Relaxed structures from a DFT study of the C vacancy at the Si core of the basal 90° Shockley partial in SiC (P63mc)

They can include metastable forms and reference structures, such as a clean host or a free molecule. Learned potentials proposed many of the starting structures, and made any amorphous part.

The defect in the dipole's cell (C447Si448, charge +2), relaxed in r2SCAN:
895
Lattice="19.5527 -20.1928 -1.5565 17.7566 20.1928 1.5522 0 0 12.3107" pbc="T T T"
Si 8.972 -2.385 -0.185
C 8.887 -5.503 -0.064
Si 30.358 -2.082 -0.055
C 17.578 -17.961 -0.022
Si 19.375 -17.339 -0.015
C 19.456 -15.448 -0.014
Si 15.95 -14.781 -0.017
Si 21.246 -14.824 -0.014
C 15.973 -12.896 -0.015
C 21.283 -12.922 -0.015
Si 14.21 -12.264 -0.015
Si 19.513 -12.287 -0.014
Si 24.853 -12.316 -0.021
C 14.205 -10.395 -0.014
C 19.519 -10.396 -0.012
C 24.863 -10.402 -0.015
Si 12.429 -9.783 -0.015
Si 17.741 -9.763 -0.012
Si 23.079 -9.765 -0.013
Si 28.432 -9.77 -0.018
C 12.41 -7.913 -0.019
C 17.718 -7.871 -0.01
C 23.068 -7.853 -0.009
C 28.438 -7.832 -0.011
Si 8.881 -7.35 -0.035
Si 14.169 -7.278 -0.012
Si 19.485 -7.243 -0.009
Si 24.846 -7.221 -0.011
Si 30.229 -7.208 -0.016
C 14.128 -5.403 -0.008
C 19.433 -5.353 -0.005
C 24.812 -5.305 -0.005
C 30.246 -5.269 -0.019
Si 10.642 -4.885 -0.019
Si 5.406 -4.812 -0.022
Si 15.871 -4.746 -0.004
Si 21.193 -4.712 -0.006
Si 26.593 -4.687 -0.002
Si 32.076 -4.682 -0.016
C 10.651 -3.054 -0.008
C 5.487 -2.926 -0.02
C 15.773 -2.856 0.004
C 21.084 -2.816 -0.005
C 32.136 -2.771 -0.021
C 26.522 -2.74 0.036
Si 13.986 -2.252 0.005
Si 3.787 -2.238 0.008
Si 19.261 -2.2 0
Si 24.622 -2.136 0.012
C 13.787 -0.365 0.03
C 19.066 -0.315 0.005
C 24.328 -0.262 -0.001
C 36.004 -0.301 -0.013
C 4.052 -0.346 0.067
Si 5.932 0.242 0.12
Si 11.992 0.23 0.072
Si 27.429 0.464 0.437
Si 9.406 0.204 1.201
C 8.069 -3.028 1.362
Si 29.89 0.512 1.433
C 8.97 2.096 1.412
C 20.23 -17.979 1.527
C 22.12 -15.467 1.526
C 16.807 -15.428 1.521
Si 23.921 -14.854 1.52
Si 18.589 -14.805 1.523
C 13.328 -12.874 1.525
C 18.623 -12.911 1.524
C 23.953 -12.941 1.52
Si 16.86 -12.275 1.524
Si 22.178 -12.299 1.524
C 11.549 -10.406 1.525
C 16.859 -10.394 1.526
C 22.188 -10.398 1.526
C 27.538 -10.41 1.521
Si 9.772 -9.803 1.523
Si 15.084 -9.77 1.526
Si 20.406 -9.765 1.527
Si 25.757 -9.766 1.524
C 9.763 -7.941 1.511
C 15.061 -7.89 1.526
C 20.387 -7.864 1.53
C 25.756 -7.838 1.529
Si 11.527 -7.321 1.526
Si 16.821 -7.254 1.529
Si 22.159 -7.234 1.531
Si 27.541 -7.211 1.532
C 6.254 -5.456 1.514
C 11.507 -5.461 1.529
C 16.77 -5.37 1.534
C 22.112 -5.337 1.534
C 27.536 -5.267 1.541
Si 8.027 -4.876 1.456
Si 13.239 -4.784 1.53
Si 18.522 -4.727 1.535
Si 23.878 -4.691 1.535
Si 29.361 -4.662 1.526
C 2.883 -2.871 1.539
C 13.167 -2.894 1.544
C 18.412 -2.833 1.539
C 23.77 -2.792 1.54
C 29.371 -2.675 1.519
Si 6.37 -2.358 1.524
Si 27.514 -2.382 1.549
Si 11.394 -2.309 1.527
Si 16.607 -2.216 1.545
Si 21.927 -2.183 1.539
Si 33.104 -2.165 1.516
C 1.34 -0.317 1.546
C 21.711 -0.299 1.538
C 33.347 -0.274 1.486
Si 19.9 0.328 1.545
Si 35.161 0.342 1.516
Si 25.169 0.491 1.481
C 3.353 2.193 1.547
C 19.736 2.218 1.547
C 30.101 2.354 1.536
Si 5.184 2.795 1.542
Si 10.755 2.757 1.515
Si 16.157 2.822 1.549
Si 21.476 2.864 1.547
Si 31.886 2.927 1.528
C 5.249 4.696 1.533
C 10.69 4.66 1.531
C 16.071 4.713 1.545
C 21.403 4.745 1.55
C 31.929 4.8 1.535
Si 7.058 5.304 1.507
Si 12.471 5.315 1.54
Si 17.84 5.356 1.546
Si 28.432 5.472 1.543
C 7.078 7.228 1.525
C 12.445 7.228 1.541
C 17.8 7.25 1.545
C 23.123 7.277 1.549
C 28.428 7.328 1.541
Si 10.656 7.851 1.537
Si 16.014 7.87 1.544
Si 21.343 7.886 1.546
Si 26.652 7.921 1.547
C 10.657 9.774 1.54
C 16.006 9.767 1.543
C 21.329 9.763 1.543
C 26.643 9.778 1.538
Si 14.229 10.403 1.543
Si 19.558 10.396 1.543
Si 24.866 10.385 1.54
C 14.247 12.314 1.545
C 19.57 12.286 1.543
C 24.864 12.25 1.534
Si 16.039 12.931 1.544
Si 21.346 12.899 1.541
C 16.089 14.827 1.546
C 21.386 14.78 1.541
Si 17.889 15.45 1.546
Si 16.251 17.997 1.547
C 11.156 -0.42 1.593
C 16.397 -0.33 1.562
Si 3.152 0.302 1.564
Si 14.572 0.286 1.585
C 14.387 2.179 1.552
C 24.958 2.34 1.563
Si 26.678 2.993 1.598
C 26.677 4.838 1.575
Si 23.151 5.4 1.554
C 17.996 17.348 1.552
C 6.744 -0.523 1.756
C 8.276 -0.527 2.47
Si 8.806 -2.357 2.905
Si 8.88 -7.338 3.045
C 8.876 -5.479 3.019
Si 10.615 -4.829 3.05
C 24.411 -0.252 3.034
C 30.728 -0.219 2.952
Si 32.536 0.379 3.013
Si 7.944 2.717 2.97
C 7.956 4.641 3.025
C 17.57 -17.961 3.057
Si 19.369 -17.339 3.063
C 19.452 -15.447 3.063
Si 15.956 -14.775 3.062
Si 21.243 -14.824 3.063
C 15.977 -12.894 3.064
C 21.282 -12.922 3.063
Si 14.211 -12.268 3.066
Si 19.512 -12.287 3.064
Si 24.854 -12.318 3.057
C 14.207 -10.399 3.065
C 19.519 -10.396 3.066
C 24.865 -10.403 3.063
Si 12.432 -9.788 3.064
Si 17.741 -9.764 3.066
Si 23.081 -9.764 3.066
Si 28.432 -9.768 3.063
C 12.417 -7.923 3.059
C 17.717 -7.873 3.068
C 23.07 -7.85 3.069
C 28.437 -7.83 3.072
Si 14.171 -7.279 3.063
Si 19.484 -7.244 3.07
Si 24.849 -7.218 3.071
Si 30.228 -7.207 3.069
C 14.131 -5.404 3.065
C 19.431 -5.353 3.074
C 24.817 -5.298 3.074
C 30.245 -5.267 3.073
Si 5.407 -4.818 3.063
Si 15.871 -4.744 3.073
Si 21.191 -4.714 3.075
Si 26.597 -4.671 3.089
Si 32.077 -4.686 3.066
C 5.493 -2.941 3.071
C 10.573 -2.935 3.057
C 15.77 -2.851 3.081
C 21.078 -2.819 3.078
C 32.141 -2.781 3.062
C 26.538 -2.69 3.089
Si 3.783 -2.248 3.078
Si 13.978 -2.246 3.088
Si 19.258 -2.2 3.08
Si 24.64 -2.132 3.061
Si 30.371 -2.089 3.062
C 3.97 -0.35 3.106
C 13.703 -0.364 3.142
C 19.055 -0.316 3.078
C 35.992 -0.299 3.065
Si 5.766 0.239 3.144
Si 0.503 0.323 3.087
Si 17.25 0.312 3.09
Si 22.548 0.357 3.061
C 6.069 2.13 3.065
C 11.665 2.121 3.087
C 17.077 2.205 3.085
C 22.368 2.241 3.087
C 32.705 2.265 3.062
Si 2.49 2.83 3.089
Si 13.456 2.783 3.091
Si 18.829 2.844 3.084
Si 24.083 2.917 3.104
Si 34.491 2.878 3.067
Si 29.304 3.029 3.081
C 13.38 4.682 3.082
C 18.746 4.729 3.084
C 24.042 4.786 3.1
C 29.304 4.864 3.081
Si 9.761 5.277 3.065
Si 15.159 5.336 3.084
Si 20.503 5.373 3.086
Si 25.785 5.447 3.104
Si 31.08 5.452 3.077
C 9.759 7.208 3.074
C 15.123 7.24 3.083
C 20.466 7.26 3.085
C 25.773 7.308 3.09
Si 7.978 7.857 3.068
Si 13.334 7.86 3.082
Si 18.684 7.878 3.083
Si 23.995 7.904 3.086
Si 29.313 7.929 3.081
C 13.331 9.77 3.082
C 18.672 9.765 3.082
C 23.984 9.768 3.08
Si 11.552 10.417 3.08
Si 16.898 10.4 3.082
Si 22.21 10.39 3.081
C 11.563 12.35 3.082
C 16.916 12.299 3.082
C 22.215 12.269 3.079
Si 18.699 12.918 3.082
Si 23.988 12.869 3.073
Si 13.364 12.954 3.081
C 18.749 14.809 3.084
C 13.4 14.862 3.081
Si 20.537 15.427 3.082
Si 15.217 15.47 3.083
C 15.311 17.372 3.082
Si 18.908 17.98 3.091
Si 11.822 0.221 3.188
C 27.545 2.379 3.153
Si 27.892 0.677 3.697
Si 8.339 0.213 4.292
C 8.055 -3.006 4.495
Si 30.025 0.544 4.492
C 8.797 2.081 4.502
C 20.228 -17.978 4.6
Si 22.039 -17.36 4.606
C 22.119 -15.465 4.6
C 16.805 -15.431 4.601
Si 23.921 -14.852 4.594
Si 18.588 -14.807 4.603
C 13.324 -12.884 4.604
C 18.623 -12.912 4.603
C 23.953 -12.94 4.595
Si 16.859 -12.276 4.604
Si 22.178 -12.299 4.601
C 11.55 -10.406 4.602
C 16.859 -10.395 4.605
C 22.189 -10.397 4.604
C 27.537 -10.411 4.598
Si 9.772 -9.805 4.598
Si 15.084 -9.769 4.604
Si 20.407 -9.763 4.605
Si 25.758 -9.763 4.603
C 9.764 -7.944 4.584
C 15.06 -7.887 4.604
C 20.389 -7.862 4.608
C 25.756 -7.834 4.608
Si 11.526 -7.319 4.589
Si 16.821 -7.254 4.607
Si 22.163 -7.23 4.61
Si 27.538 -7.194 4.614
C 6.255 -5.463 4.596
C 11.505 -5.456 4.582
C 16.769 -5.369 4.611
C 22.119 -5.33 4.613
C 27.527 -5.247 4.626
Si 8.018 -4.867 4.556
Si 13.245 -4.795 4.604
Si 18.521 -4.726 4.613
Si 23.889 -4.68 4.617
Si 29.331 -4.609 4.609
C 2.885 -2.865 4.618
C 13.181 -2.916 4.615
C 18.412 -2.833 4.619
C 23.799 -2.776 4.613
C 29.321 -2.62 4.6
Si 11.413 -2.363 4.627
Si 6.374 -2.299 4.607
Si 16.609 -2.216 4.621
Si 21.937 -2.177 4.614
Si 33.11 -2.169 4.596
C 1.354 -0.317 4.634
C 16.412 -0.33 4.629
C 21.699 -0.296 4.593
C 33.324 -0.274 4.577
Si 14.598 0.288 4.644
Si 19.891 0.328 4.611
Si 35.149 0.343 4.6
Si 25.088 0.387 4.632
C 3.367 2.188 4.631
C 14.403 2.181 4.625
C 19.728 2.219 4.622
C 24.962 2.279 4.644
C 30.144 2.393 4.612
Si 10.685 2.684 4.599
Si 5.204 2.78 4.625
Si 16.165 2.825 4.625
Si 21.466 2.865 4.624
Si 31.905 2.948 4.61
C 10.657 4.62 4.61
C 5.256 4.686 4.613
C 16.076 4.715 4.622
C 21.4 4.747 4.625
C 26.669 4.836 4.648
C 31.941 4.813 4.614
Si 7.065 5.291 4.587
Si 12.454 5.295 4.617
Si 17.843 5.357 4.624
Si 23.144 5.412 4.629
Si 28.432 5.461 4.632
C 7.08 7.22 4.603
C 12.437 7.217 4.618
C 17.802 7.251 4.623
C 23.119 7.284 4.625
C 28.428 7.32 4.622
Si 10.653 7.852 4.614
Si 16.015 7.871 4.621
Si 21.341 7.889 4.623
Si 26.652 7.919 4.626
C 10.657 9.775 4.617
C 16.006 9.767 4.62
C 21.328 9.764 4.621
C 26.643 9.775 4.616
Si 14.229 10.406 4.619
Si 19.557 10.396 4.621
Si 24.867 10.386 4.617
C 14.247 12.316 4.619
C 19.569 12.286 4.621
C 24.865 12.254 4.612
Si 16.039 12.932 4.62
Si 21.345 12.898 4.619
C 16.088 14.829 4.621
C 21.385 14.778 4.62
Si 17.889 15.452 4.623
C 17.994 17.351 4.627
Si 16.246 17.998 4.622
Si 27.39 -2.078 4.679
C 6.592 -0.403 4.686
Si 3.179 0.297 4.662
Si 26.654 2.991 4.697
C 11.026 -0.533 4.837
C 26.856 -0.246 4.823
C 9.483 -0.554 5.513
Si 8.972 -2.385 5.97
C 17.58 -17.963 6.133
Si 19.375 -17.34 6.14
C 19.456 -15.448 6.141
Si 15.945 -14.788 6.14
Si 21.246 -14.824 6.141
C 15.971 -12.901 6.141
C 21.283 -12.922 6.14
Si 14.209 -12.267 6.141
Si 19.513 -12.287 6.141
Si 24.853 -12.315 6.134
C 14.204 -10.397 6.141
C 19.52 -10.395 6.143
C 24.864 -10.401 6.14
Si 12.429 -9.784 6.14
Si 17.742 -9.763 6.143
Si 23.081 -9.761 6.143
Si 28.432 -9.768 6.138
C 12.41 -7.913 6.136
C 17.718 -7.871 6.145
C 23.072 -7.848 6.147
C 28.439 -7.833 6.144
Si 8.881 -7.351 6.12
Si 14.169 -7.278 6.143
Si 19.486 -7.242 6.147
Si 24.852 -7.208 6.149
Si 30.231 -7.21 6.135
C 8.887 -5.503 6.092
C 14.128 -5.403 6.148
C 30.253 -5.286 6.128
Si 10.642 -4.885 6.136
Si 5.406 -4.812 6.133
Si 32.078 -4.69 6.138
C 10.651 -3.055 6.147
C 5.487 -2.926 6.135
C 32.154 -2.782 6.13
Si 30.375 -2.114 6.126
C 24.231 -0.27 6.133
C 35.997 -0.301 6.134
C 30.648 -0.22 6.076
Si 22.483 0.349 6.148
Si 32.51 0.38 6.119
C 11.693 2.122 6.143
C 32.7 2.261 6.147
Si 7.955 2.721 6.089
C 7.959 4.644 6.124
Si 9.761 5.28 6.144
Si 7.978 7.857 6.145
C 19.433 -5.351 6.151
C 24.824 -5.291 6.156
Si 15.871 -4.746 6.151
Si 21.194 -4.71 6.153
Si 26.608 -4.629 6.189
C 15.774 -2.855 6.16
C 21.084 -2.813 6.155
C 26.56 -2.69 6.24
Si 13.987 -2.252 6.161
Si 3.787 -2.239 6.163
Si 19.261 -2.198 6.158
Si 24.633 -2.127 6.179
C 13.789 -0.364 6.186
C 4.051 -0.346 6.222
C 19.064 -0.313 6.163
Si 11.992 0.23 6.228
Si 0.496 0.324 6.158
Si 17.244 0.312 6.173
C 6.099 2.139 6.181
C 17.075 2.204 6.167
C 22.352 2.242 6.162
C 27.521 2.356 6.229
Si 13.468 2.795 6.155
Si 18.829 2.841 6.165
Si 24.063 2.935 6.167
Si 34.488 2.874 6.151
Si 29.276 2.962 6.177
C 13.385 4.689 6.157
C 18.747 4.728 6.164
C 24.034 4.798 6.164
C 29.298 4.825 6.165
Si 15.163 5.339 6.159
Si 20.504 5.372 6.166
Si 25.783 5.448 6.186
Si 31.07 5.435 6.157
C 9.76 7.211 6.151
C 15.125 7.241 6.159
C 20.467 7.259 6.163
C 25.773 7.308 6.168
Si 13.335 7.859 6.156
Si 18.684 7.878 6.162
Si 23.994 7.903 6.164
Si 29.313 7.929 6.158
C 13.332 9.769 6.156
C 18.672 9.765 6.16
C 23.983 9.767 6.158
Si 11.554 10.414 6.155
Si 16.898 10.4 6.159
Si 22.21 10.39 6.159
C 11.568 12.34 6.156
C 16.915 12.3 6.159
C 22.215 12.268 6.157
Si 18.698 12.919 6.159
Si 23.989 12.866 6.152
Si 13.366 12.951 6.158
C 18.749 14.81 6.16
C 13.406 14.856 6.157
Si 20.537 15.43 6.161
Si 15.219 15.469 6.159
C 15.316 17.371 6.158
Si 18.909 17.98 6.169
Si 5.932 0.242 6.276
Si 27.175 0.55 6.554
Si 9.406 0.204 7.356
C 8.069 -3.028 7.517
Si 8.027 -4.876 7.612
C 33.361 -0.279 7.643
Si 25.067 0.53 7.583
C 8.97 2.096 7.567
C 20.232 -17.98 7.682
C 22.121 -15.467 7.681
C 16.809 -15.429 7.677
Si 23.922 -14.854 7.675
Si 18.589 -14.805 7.678
C 13.328 -12.876 7.68
C 18.624 -12.91 7.679
C 23.953 -12.941 7.675
Si 16.859 -12.276 7.679
Si 22.179 -12.298 7.679
C 11.549 -10.406 7.68
C 16.859 -10.395 7.68
C 22.189 -10.396 7.681
C 27.539 -10.411 7.676
Si 9.772 -9.803 7.679
Si 15.084 -9.77 7.68
Si 20.407 -9.763 7.682
Si 25.758 -9.762 7.679
C 9.763 -7.941 7.666
C 15.061 -7.889 7.681
C 20.389 -7.863 7.685
C 25.759 -7.836 7.685
Si 11.527 -7.321 7.681
Si 16.821 -7.254 7.684
Si 22.162 -7.231 7.686
Si 27.544 -7.198 7.687
C 6.254 -5.457 7.67
C 11.507 -5.461 7.685
C 16.77 -5.369 7.689
C 22.115 -5.333 7.691
C 27.553 -5.272 7.698
Si 13.239 -4.784 7.686
Si 18.522 -4.726 7.691
Si 23.884 -4.684 7.694
Si 29.379 -4.661 7.683
C 2.882 -2.871 7.693
C 13.167 -2.894 7.699
C 18.412 -2.832 7.697
C 23.776 -2.786 7.703
C 29.449 -2.759 7.681
Si 6.37 -2.358 7.68
Si 11.394 -2.309 7.682
Si 16.608 -2.215 7.702
Si 21.935 -2.179 7.699
Si 33.117 -2.173 7.674
C 11.156 -0.42 7.749
C 1.338 -0.317 7.698
C 16.399 -0.33 7.721
C 21.705 -0.295 7.708
Si 3.15 0.302 7.718
Si 14.573 0.286 7.742
Si 19.898 0.329 7.709
Si 35.166 0.34 7.67
Si 29.933 0.405 7.672
C 3.352 2.193 7.702
C 14.387 2.179 7.708
C 19.733 2.219 7.705
C 30.087 2.293 7.706
C 24.922 2.377 7.715
Si 5.184 2.795 7.697
Si 10.755 2.757 7.671
Si 16.158 2.822 7.705
Si 21.473 2.865 7.706
Si 31.867 2.904 7.692
C 5.249 4.696 7.689
C 10.69 4.66 7.686
C 16.072 4.713 7.701
C 21.403 4.746 7.707
C 26.672 4.846 7.731
C 31.924 4.785 7.693
Si 7.058 5.304 7.662
Si 12.472 5.315 7.695
Si 17.841 5.355 7.702
Si 23.15 5.403 7.713
Si 28.431 5.468 7.701
C 7.078 7.228 7.681
C 12.445 7.228 7.696
C 17.801 7.25 7.7
C 23.123 7.279 7.705
C 28.428 7.326 7.695
Si 10.656 7.852 7.692
Si 16.014 7.87 7.699
Si 21.343 7.887 7.702
Si 26.653 7.92 7.705
C 10.658 9.774 7.694
C 16.006 9.767 7.698
C 21.329 9.763 7.698
C 26.643 9.776 7.694
Si 14.229 10.403 7.697
Si 19.557 10.396 7.699
Si 24.866 10.384 7.696
C 24.864 12.25 7.69
C 14.247 12.313 7.697
C 19.569 12.287 7.698
Si 16.038 12.931 7.698
Si 21.346 12.898 7.696
C 16.088 14.827 7.698
C 21.386 14.78 7.696
Si 17.888 15.45 7.7
C 17.995 17.348 7.704
Si 16.248 17.996 7.698
Si 27.658 -2.103 7.756
Si 26.667 2.999 7.768
C 6.743 -0.523 7.911
C 28.158 -0.243 7.89
C 8.276 -0.526 8.625
Si 8.806 -2.357 9.06
Si 7.944 2.717 9.125
C 17.577 -17.961 9.213
Si 19.372 -17.338 9.218
C 19.454 -15.447 9.218
Si 15.958 -14.772 9.216
Si 21.244 -14.823 9.218
C 15.979 -12.891 9.219
C 21.282 -12.921 9.217
Si 14.213 -12.267 9.219
Si 19.513 -12.287 9.219
Si 24.855 -12.318 9.212
C 14.207 -10.398 9.22
C 19.519 -10.395 9.221
C 24.865 -10.403 9.217
Si 12.432 -9.788 9.218
Si 17.741 -9.764 9.221
Si 23.082 -9.762 9.22
Si 28.433 -9.769 9.217
C 12.417 -7.923 9.214
C 17.717 -7.872 9.223
C 23.073 -7.849 9.224
C 28.44 -7.836 9.225
Si 8.88 -7.337 9.2
Si 14.171 -7.279 9.218
Si 19.485 -7.243 9.224
Si 24.853 -7.21 9.223
Si 30.232 -7.211 9.227
C 8.876 -5.479 9.175
C 14.131 -5.404 9.221
C 19.431 -5.353 9.229
C 24.827 -5.295 9.226
C 30.257 -5.289 9.234
Si 5.407 -4.818 9.219
Si 10.615 -4.829 9.205
Si 15.871 -4.744 9.228
Si 21.192 -4.712 9.229
Si 32.086 -4.697 9.224
Si 26.614 -4.635 9.222
C 5.492 -2.941 9.226
C 10.573 -2.935 9.212
C 15.77 -2.852 9.237
C 21.08 -2.818 9.235
C 32.176 -2.799 9.226
C 26.573 -2.697 9.228
Si 3.782 -2.248 9.233
Si 13.978 -2.246 9.243
Si 19.26 -2.2 9.237
Si 24.685 -2.13 9.208
Si 30.414 -2.112 9.211
C 19.061 -0.316 9.243
C 35.997 -0.3 9.222
C 24.451 -0.244 9.19
C 30.826 -0.247 9.152
Si 0.505 0.322 9.242
Si 17.253 0.312 9.25
Si 22.57 0.36 9.226
Si 32.573 0.368 9.193
C 6.069 2.13 9.22
C 11.665 2.121 9.242
C 17.078 2.205 9.243
C 22.369 2.242 9.248
C 32.715 2.26 9.222
Si 2.49 2.83 9.244
Si 13.456 2.783 9.247
Si 18.831 2.843 9.242
Si 34.494 2.877 9.224
Si 29.285 3.013 9.24
C 7.956 4.641 9.18
C 13.38 4.682 9.237
C 18.747 4.729 9.242
C 29.304 4.858 9.233
Si 9.761 5.277 9.22
Si 15.159 5.336 9.24
Si 20.505 5.373 9.244
Si 31.076 5.448 9.231
C 9.759 7.209 9.229
C 15.124 7.24 9.238
C 20.467 7.26 9.241
C 25.774 7.306 9.249
Si 7.978 7.857 9.223
Si 13.334 7.86 9.237
Si 18.684 7.878 9.239
Si 23.996 7.902 9.244
Si 29.313 7.929 9.234
C 13.332 9.77 9.237
C 18.672 9.765 9.237
C 23.984 9.767 9.236
Si 11.553 10.417 9.234
Si 16.898 10.4 9.237
Si 22.211 10.39 9.237
C 11.565 12.345 9.236
C 16.915 12.3 9.237
C 22.215 12.269 9.235
Si 18.698 12.918 9.237
Si 23.988 12.869 9.228
Si 13.365 12.951 9.236
C 18.748 14.809 9.238
C 13.405 14.854 9.235
Si 20.536 15.427 9.237
Si 15.22 15.467 9.238
C 15.321 17.367 9.237
Si 18.906 17.979 9.245
C 3.969 -0.35 9.261
C 13.702 -0.364 9.298
Si 5.765 0.239 9.299
Si 11.821 0.221 9.344
C 27.537 2.373 9.308
Si 24.081 2.926 9.27
C 24.04 4.793 9.263
Si 25.788 5.443 9.268
Si 27.897 0.567 9.598
Si 8.339 0.213 10.447
Si 29.994 0.563 10.598
Si 23.921 -14.852 10.75
C 9.764 -7.943 10.739
Si 11.526 -7.318 10.744
C 11.505 -5.456 10.738
Si 8.018 -4.867 10.711
C 8.055 -3.006 10.651
C 29.329 -2.632 10.748
C 33.358 -0.277 10.749
C 8.797 2.081 10.657
Si 7.065 5.291 10.742
C 20.23 -17.978 10.757
Si 22.04 -17.36 10.762
C 22.12 -15.465 10.756
C 16.808 -15.428 10.755
Si 18.59 -14.805 10.757
C 13.326 -12.878 10.758
C 18.624 -12.911 10.758
C 23.953 -12.94 10.75
Si 16.86 -12.274 10.758
Si 22.178 -12.299 10.755
C 11.55 -10.405 10.757
C 16.859 -10.393 10.76
C 22.189 -10.397 10.758
C 27.538 -10.412 10.753
Si 9.772 -9.803 10.753
Si 15.084 -9.768 10.759
Si 20.407 -9.763 10.76
Si 25.758 -9.765 10.756
C 15.06 -7.887 10.759
C 20.389 -7.862 10.763
C 25.757 -7.838 10.762
Si 16.821 -7.254 10.762
Si 22.163 -7.231 10.762
Si 27.541 -7.2 10.76
C 6.254 -5.462 10.751
C 16.769 -5.37 10.766
C 22.119 -5.33 10.766
C 27.532 -5.26 10.768
Si 13.245 -4.795 10.76
Si 18.521 -4.727 10.768
Si 23.89 -4.681 10.76
Si 29.336 -4.612 10.754
C 2.886 -2.865 10.774
C 13.181 -2.916 10.77
C 18.41 -2.834 10.774
C 23.805 -2.773 10.759
Si 11.413 -2.363 10.782
Si 6.374 -2.299 10.762
Si 16.608 -2.216 10.776
Si 21.946 -2.18 10.766
Si 33.122 -2.17 10.756
Si 27.401 -2.086 10.804
C 6.592 -0.403 10.841
C 1.355 -0.317 10.791
C 16.41 -0.331 10.785
C 21.734 -0.297 10.763
Si 3.179 0.297 10.818
Si 14.597 0.288 10.799
Si 19.908 0.328 10.773
Si 35.164 0.342 10.763
Si 25.176 0.388 10.791
C 3.367 2.188 10.786
C 14.403 2.181 10.781
C 19.735 2.218 10.781
C 24.98 2.274 10.8
C 30.152 2.407 10.765
Si 10.685 2.684 10.754
Si 5.204 2.78 10.781
Si 16.165 2.825 10.78
Si 21.474 2.863 10.785
Si 26.683 2.962 10.839
Si 31.905 2.953 10.76
C 10.657 4.62 10.765
C 5.257 4.686 10.769
C 16.076 4.715 10.778
C 21.403 4.745 10.784
C 26.676 4.822 10.812
C 31.946 4.819 10.767
Si 12.454 5.295 10.772
Si 17.843 5.357 10.779
Si 23.147 5.41 10.791
Si 28.431 5.463 10.779
C 7.08 7.22 10.758
C 12.437 7.217 10.773
C 17.802 7.251 10.778
C 23.12 7.283 10.784
C 28.428 7.323 10.775
Si 10.654 7.852 10.769
Si 16.015 7.871 10.776
Si 21.341 7.889 10.78
Si 26.653 7.92 10.782
C 10.658 9.774 10.773
C 16.006 9.767 10.776
C 21.328 9.764 10.776
C 26.643 9.776 10.772
Si 14.229 10.405 10.775
Si 19.557 10.396 10.776
Si 24.867 10.386 10.773
C 14.246 12.315 10.776
C 19.569 12.286 10.776
C 24.865 12.255 10.767
Si 16.038 12.931 10.776
Si 21.345 12.898 10.774
C 16.089 14.827 10.777
C 21.385 14.778 10.775
Si 17.889 15.451 10.779
C 17.996 17.35 10.784
Si 16.249 17.996 10.779
C 11.025 -0.533 10.992
C 26.963 -0.251 10.984
C 9.482 -0.554 11.668
C 30.642 -0.196 12.205
Si 7.955 2.721 12.245
Si 0.499 0.324 12.317
Si 17.245 0.312 12.326
Si 22.535 0.352 12.313
Si 32.511 0.387 12.264
C 6.099 2.139 12.337
C 11.692 2.122 12.298
C 17.075 2.204 12.322
C 22.37 2.24 12.322
C 32.705 2.268 12.298
Si 13.468 2.795 12.31
Si 18.83 2.841 12.32
Si 24.088 2.918 12.323
Si 34.493 2.877 12.304
Si 29.288 2.991 12.309
C 7.959 4.644 12.28
C 13.385 4.689 12.312
C 18.746 4.727 12.319
C 24.042 4.786 12.325
C 29.299 4.844 12.314
Si 9.761 5.28 12.299
Si 15.162 5.339 12.314
Si 20.504 5.372 12.321
Si 25.789 5.442 12.338
Si 31.075 5.445 12.306
C 9.76 7.21 12.307
C 15.125 7.242 12.314
C 20.466 7.259 12.319
C 25.774 7.305 12.323
Si 7.978 7.857 12.3
Si 13.335 7.859 12.311
Si 18.684 7.878 12.317
Si 23.996 7.903 12.32
Si 29.313 7.93 12.312
C 13.332 9.768 12.312
C 18.672 9.765 12.316
C 23.984 9.767 12.313
Si 11.554 10.413 12.313
Si 16.898 10.4 12.315
Si 22.211 10.39 12.314
C 11.569 12.339 12.318
C 16.915 12.3 12.315
C 22.215 12.268 12.312
Si 13.367 12.95 12.318
Si 18.698 12.919 12.315
Si 23.989 12.867 12.307
C 18.749 14.81 12.317
C 13.408 14.854 12.321
Si 20.537 15.43 12.316
Si 15.221 15.468 12.318
C 15.323 17.368 12.321
Si 18.91 17.98 12.326
C 27.546 2.334 12.407
